Relaxed structures from a DFT study of gaseous Zr(OEt)4; name: tetraethoxozirconium

They can include metastable forms and fragments. An ion may have rearranged or come apart. Learned potentials proposed many of the starting structures.

The neutral form of Zr(OEt)4 (8 C, 20 H, 4 O and 1 Zr atoms, singlet), relaxed in ωB97X-D3(BJ):
33
pbc="F F F"
Zr -0.006 -0.004 0.042
C -3.262 1.434 -1.89
C -1.793 1.704 -2.181
O -0.961 1.016 -1.291
H -3.908 1.98 -2.596
H -3.482 0.358 -1.977
H -3.518 1.755 -0.867
H -1.549 1.399 -3.216
H -1.585 2.788 -2.107
C 3.665 -1.546 -0.691
C 2.345 -1.882 -1.371
O 1.289 -1.141 -0.83
H 3.612 -1.77 0.387
H 3.898 -0.476 -0.808
H 4.49 -2.132 -1.127
H 2.126 -2.96 -1.261
H 2.415 -1.675 -2.455
C 3.198 1.81 1.692
C 1.729 2.009 2.037
O 0.904 1.201 1.247
H 3.493 0.76 1.849
H 3.384 2.065 0.636
H 3.839 2.449 2.321
H 1.446 3.069 1.891
H 1.555 1.773 3.104
C -3.58 -1.7 0.787
C -2.301 -1.829 1.603
O -1.257 -1.09 1.036
H -3.896 -0.646 0.728
H -3.421 -2.068 -0.24
H -4.396 -2.283 1.243
H -2.475 -1.478 2.637
H -1.999 -2.891 1.668

The cation of Zr(OEt)4 (8 C, 20 H, 4 O and 1 Zr atoms, charge +1, doublet), relaxed in ωB97X-D3(BJ):
33
pbc="F F F"
Zr 0.202 0.388 0.586
C 1.336 -3.128 -0.455
C 2.279 -1.94 -0.401
O 1.6 -0.776 0.059
H 0.505 -2.936 -1.153
H 1.871 -4.024 -0.803
H 0.919 -3.343 0.542
H 3.118 -2.133 0.288
H 2.701 -1.72 -1.395
C -2.79 -2.148 0.755
C -2.274 -1.317 1.915
O -1.178 -0.505 1.503
H -2.003 -2.817 0.372
H -3.139 -1.502 -0.066
H -3.637 -2.771 1.082
H -3.059 -0.65 2.307
H -1.928 -1.957 2.742
C -2.447 1.074 -2.146
C -1.189 1.905 -1.966
O -0.437 1.45 -0.846
H -3.024 1.439 -3.009
H -3.089 1.138 -1.253
H -2.195 0.017 -2.328
H -1.438 2.965 -1.794
H -0.544 1.849 -2.858
C 2.795 2.666 0.3
C 2.214 2.705 1.694
O 1.181 1.854 1.955
H 2.028 2.925 -0.448
H 3.617 3.39 0.212
H 3.193 1.664 0.072
H 1.851 3.715 2.022
H 2.958 2.523 2.516

The anion of Zr(OEt)4 (8 C, 20 H, 4 O and 1 Zr atoms, charge -1, doublet), relaxed in ωB97X-D3(BJ):
33
pbc="F F F"
Zr -0.162 -0.116 0.947
C -1.894 0.323 -3.033
C -1.274 1.041 -1.833
O -1.319 0.258 -0.693
H -1.872 0.957 -3.937
H -1.345 -0.609 -3.245
H -2.942 0.055 -2.817
H -0.229 1.325 -2.087
H -1.818 1.999 -1.673
C 2.798 0.23 -2.235
C 1.849 -0.707 -1.486
O 1.486 -0.186 -0.257
H 3.705 0.414 -1.634
H 2.31 1.202 -2.415
H 3.102 -0.196 -3.208
H 2.351 -1.694 -1.361
H 0.958 -0.899 -2.124
C 3.304 0.772 2.546
C 1.947 1.419 2.828
O 0.897 0.568 2.525
H 3.427 -0.136 3.159
H 3.353 0.478 1.486
H 4.134 1.466 2.773
H 1.876 2.363 2.244
H 1.9 1.717 3.9
C -3.931 -1.167 1.12
C -2.746 -1.873 1.779
O -1.665 -1.023 1.942
H -4.271 -0.328 1.75
H -3.618 -0.756 0.148
H -4.78 -1.861 0.97
H -3.064 -2.282 2.764
H -2.467 -2.754 1.158
